Relaxed surfaces of CsScP2Se6 (P312)

Miller indices refer to the conventional cell with roughly a = 6.7 Å, c = 8.8 Å. A slab's termination, or an adsorbate's site, needn't be the most stable one. Unless it was free, the lattice is the bulk crystal's, which may come from another functional.

A (0001) slab (4 Cs, 8 P, 4 Sc and 24 Se atoms), relaxed in r2SCAN:
40
Lattice="6.6729 0 0 0 11.5577 0 0 0 34.0694" pbc="T T F"
Cs 0.014 7.713 8.634
Se 4.662 4.135 10.786
Se 3.998 7.752 10.814
Se 4.586 11.29 10.846
Se 0.832 1.939 10.873
Se 1.267 5.404 10.86
Se 1.296 9.927 10.923
P 6.652 0.035 11.511
P 3.35 5.744 11.473
Sc 6.655 3.809 12.601
Sc 3.353 9.67 12.627
P 3.343 5.773 13.718
P 6.666 0.007 13.753
Se 5.422 5.469 14.346
Se 2.571 7.73 14.341
Se 5.901 1.959 14.406
Se 2.029 4.133 14.351
Se 5.363 9.914 14.39
Se 2.071 11.247 14.393
Cs 3.298 1.928 17.045
Cs 0.038 7.707 17.025
Se 0.765 1.951 19.728
Se 4.646 4.136 19.679
Se 1.265 5.468 19.676
Se 4.108 7.738 19.664
Se 1.308 9.912 19.718
Se 4.588 11.248 19.723
P 3.343 5.786 20.317
P 6.666 11.551 20.351
Sc 6.657 3.891 21.443
Sc 3.354 9.587 21.469
P 3.357 5.814 22.558
P 6.66 11.523 22.597
Se 2.04 4.148 23.146
Se 5.424 5.511 23.223
Se 2.505 7.718 23.196
Se 2.07 11.182 23.209
Se 6.011 1.973 23.256
Se 5.348 9.914 23.283
Cs 3.323 1.934 25.436

A (0001) slab (2 Cs, 4 P, 2 Sc and 12 Se atoms), relaxed in r2SCAN with the first 6 atoms held:
20
Lattice="6.6729 0 0 -3.3364 5.7789 0 0 0 31.4047" pbc="T T F"
Cs 3.336 1.926 14.37
Se 0.769 1.955 17.035
Se -2.028 4.135 17.035
Se 1.259 5.467 17.035
P 0 0 17.671
Sc 0 3.853 18.792
Se 0.912 1.893 8.635
Se -2.153 4.043 8.635
Se 1.241 5.622 8.635
P 0 0 9.252
Sc 0 3.853 10.243
P 0 0 11.495
Se -0.633 2.001 12.149
Se 1.92 4.23 12.149
Se -1.287 5.327 12.149
P 0 0 19.934
Se -0.645 1.982 20.636
Se 1.942 4.229 20.636
Se -1.297 5.346 20.636
Cs 3.336 1.926 22.808
